Relaxed surfaces of AlZnMn2 (P4/mmm)

Miller indices refer to the conventional cell with roughly a = 2.8 Å, c = 7.2 Å. A slab's termination, or an adsorbate's site, needn't be the most stable one. Unless it was free, the lattice is the bulk crystal's, which may come from another functional.

A (001) slab (2 Al, 4 Mn and 2 Zn atoms, net moment 0.9 μB), relaxed in RPBE with the first 4 atoms held:
8
Lattice="2.7881 0 0 0 2.7881 0 0 0 26.8407" pbc="T T F"
Zn 0 0 5.976
Mn 1.394 1.394 7.711
Al 0 0 9.488
Mn 1.394 1.394 11.256
Zn 0 0 13.065
Mn 1.394 1.394 14.896
Al 0 0 16.659
Mn 1.394 1.394 18.456

A (001) slab with H added as an adsorbate (10 Al, 1 H, 20 Mn and 10 Zn atoms, net moment 3.6 μB), relaxed in RPBE with the first 20 atoms held:
41
Lattice="2.7881 5.5762 0 -5.5762 2.7881 0 0 0 26.8407" pbc="T T F"
Zn 0 0 5.976
Zn -2.788 2.788 5.976
Zn 0 2.788 5.976
Zn -2.788 5.576 5.976
Zn 0 5.576 5.976
Mn -1.394 1.394 7.711
Mn -4.182 4.182 7.711
Mn -1.394 4.182 7.711
Mn 1.394 4.182 7.711
Mn -1.394 6.97 7.711
Al 0 0 9.488
Al -2.788 2.788 9.488
Al 0 2.788 9.488
Al -2.788 5.576 9.488
Al 0 5.576 9.488
Mn -1.394 1.394 11.256
Mn -4.182 4.182 11.256
Mn -1.394 4.182 11.256
Mn 1.394 4.182 11.256
Mn -1.394 6.97 11.256
Zn 0 0 13.071
Zn -2.789 2.789 13.07
Zn 0.003 2.788 13.072
Zn -2.791 5.576 13.072
Zn 0.001 5.575 13.07
Mn -1.4 1.397 14.902
Mn -4.186 4.176 14.917
Mn -1.394 4.182 14.897
Mn 1.398 4.189 14.917
Mn -1.388 6.968 14.902
Al 0 0 16.692
Al -2.794 2.79 16.684
Al -0.011 2.786 16.652
Al -2.777 5.578 16.652
Al 0.006 5.574 16.684
Mn -1.393 1.385 18.477
Mn 1.393 4.122 18.452
Mn -4.181 4.242 18.452
Mn -1.394 4.182 18.471
Mn -1.395 6.979 18.477
H 1.394 2.788 19.602

A (001) slab with H added as an adsorbate (10 Al, 1 H, 20 Mn and 10 Zn atoms, net moment 3.8 μB), relaxed in RPBE with the first 20 atoms held:
41
Lattice="2.7881 5.5762 0 -5.5762 2.7881 0 0 0 26.8407" pbc="T T F"
Zn 0 0 5.976
Zn -2.788 2.788 5.976
Zn 0 2.788 5.976
Zn -2.788 5.576 5.976
Zn 0 5.576 5.976
Mn -1.394 1.394 7.711
Mn -4.182 4.182 7.711
Mn -1.394 4.182 7.711
Mn 1.394 4.182 7.711
Mn -1.394 6.97 7.711
Al 0 0 9.488
Al -2.788 2.788 9.488
Al 0 2.788 9.488
Al -2.788 5.576 9.488
Al 0 5.576 9.488
Mn -1.394 1.394 11.256
Mn -4.182 4.182 11.256
Mn -1.394 4.182 11.256
Mn 1.394 4.182 11.256
Mn -1.394 6.97 11.256
Zn 0 0 13.072
Zn -2.788 2.79 13.066
Zn -0.002 2.788 13.066
Zn -2.785 5.576 13.066
Zn 0.001 5.573 13.066
Mn -1.402 1.406 14.899
Mn -4.169 4.19 14.899
Mn -1.393 4.182 14.907
Mn 1.382 4.172 14.899
Mn -1.384 6.957 14.898
Al -5.574 2.787 16.579
Al -2.782 2.785 16.683
Al 0.003 2.792 16.683
Al -2.789 5.57 16.682
Al -0.004 5.577 16.682
Mn -1.36 1.349 18.47
Mn -4.223 4.152 18.47
Mn -1.394 4.179 18.493
Mn 1.436 4.213 18.47
Mn -1.421 7.008 18.471
H -0.014 0.011 19.184

A (001) slab with N added as an adsorbate (10 Al, 20 Mn, 1 N and 10 Zn atoms, net moment 2.1 μB), relaxed in RPBE with the first 20 atoms held:
41
Lattice="2.7881 5.5762 0 -5.5762 2.7881 0 0 0 26.8407" pbc="T T F"
Zn 0 0 5.976
Zn -2.788 2.788 5.976
Zn 0 2.788 5.976
Zn -2.788 5.576 5.976
Zn 0 5.576 5.976
Mn -1.394 1.394 7.711
Mn -4.182 4.182 7.711
Mn -1.394 4.182 7.711
Mn 1.394 4.182 7.711
Mn -1.394 6.97 7.711
Al 0 0 9.488
Al -2.788 2.788 9.488
Al 0 2.788 9.488
Al -2.788 5.576 9.488
Al 0 5.576 9.488
Mn -1.394 1.394 11.256
Mn -4.182 4.182 11.256
Mn -1.394 4.182 11.256
Mn 1.394 4.182 11.256
Mn -1.394 6.97 11.256
Zn -2.786 2.789 13.078
Zn 0 2.786 13.078
Zn -2.788 5.576 13.087
Zn 0 5.579 13.078
Zn 2.786 5.576 13.078
Mn -1.394 1.394 14.924
Mn -4.194 4.176 14.909
Mn -1.388 4.17 14.908
Mn 1.388 4.195 14.909
Mn -1.382 6.977 14.908
Al -2.788 5.576 16.604
Al 0.004 0.009 16.708
Al -2.792 2.779 16.708
Al -0.009 2.792 16.708
Al 0.009 5.572 16.708
Mn -1.394 1.394 18.529
Mn 1.414 4.14 18.486
Mn -4.139 4.202 18.486
Mn -1.413 4.225 18.486
Mn -1.436 6.951 18.485
N -2.788 5.576 18.867

A (001) slab (10 Al, 20 Mn and 10 Zn atoms, net moment 4.4 μB), relaxed in RPBE with the first 20 atoms held:
40
Lattice="2.7881 5.5762 0 -5.5762 2.7881 0 0 0 26.8407" pbc="T T F"
Zn 0 0 5.976
Zn -2.788 2.788 5.976
Zn 0 2.788 5.976
Zn -2.788 5.576 5.976
Zn 0 5.576 5.976
Mn -1.394 1.394 7.711
Mn -4.182 4.182 7.711
Mn -1.394 4.182 7.711
Mn 1.394 4.182 7.711
Mn -1.394 6.97 7.711
Al 0 0 9.488
Al -2.788 2.788 9.488
Al 0 2.788 9.488
Al -2.788 5.576 9.488
Al 0 5.576 9.488
Mn -1.394 1.394 11.256
Mn -4.182 4.182 11.256
Mn -1.394 4.182 11.256
Mn 1.394 4.182 11.256
Mn -1.394 6.97 11.256
Zn 0 0 13.068
Zn -2.788 2.788 13.068
Zn 0 2.788 13.068
Zn -2.788 5.576 13.068
Zn 0 5.576 13.068
Mn -1.394 1.394 14.9
Mn -4.182 4.182 14.901
Mn -1.394 4.182 14.901
Mn 1.394 4.183 14.901
Mn -1.394 6.97 14.901
Al 0 0 16.667
Al -2.788 2.788 16.667
Al 0 2.788 16.667
Al -2.788 5.576 16.667
Al 0 5.577 16.667
Mn -1.394 1.394 18.467
Mn -4.182 4.181 18.464
Mn -1.393 4.182 18.464
Mn 1.393 4.183 18.464
Mn -1.394 6.971 18.464
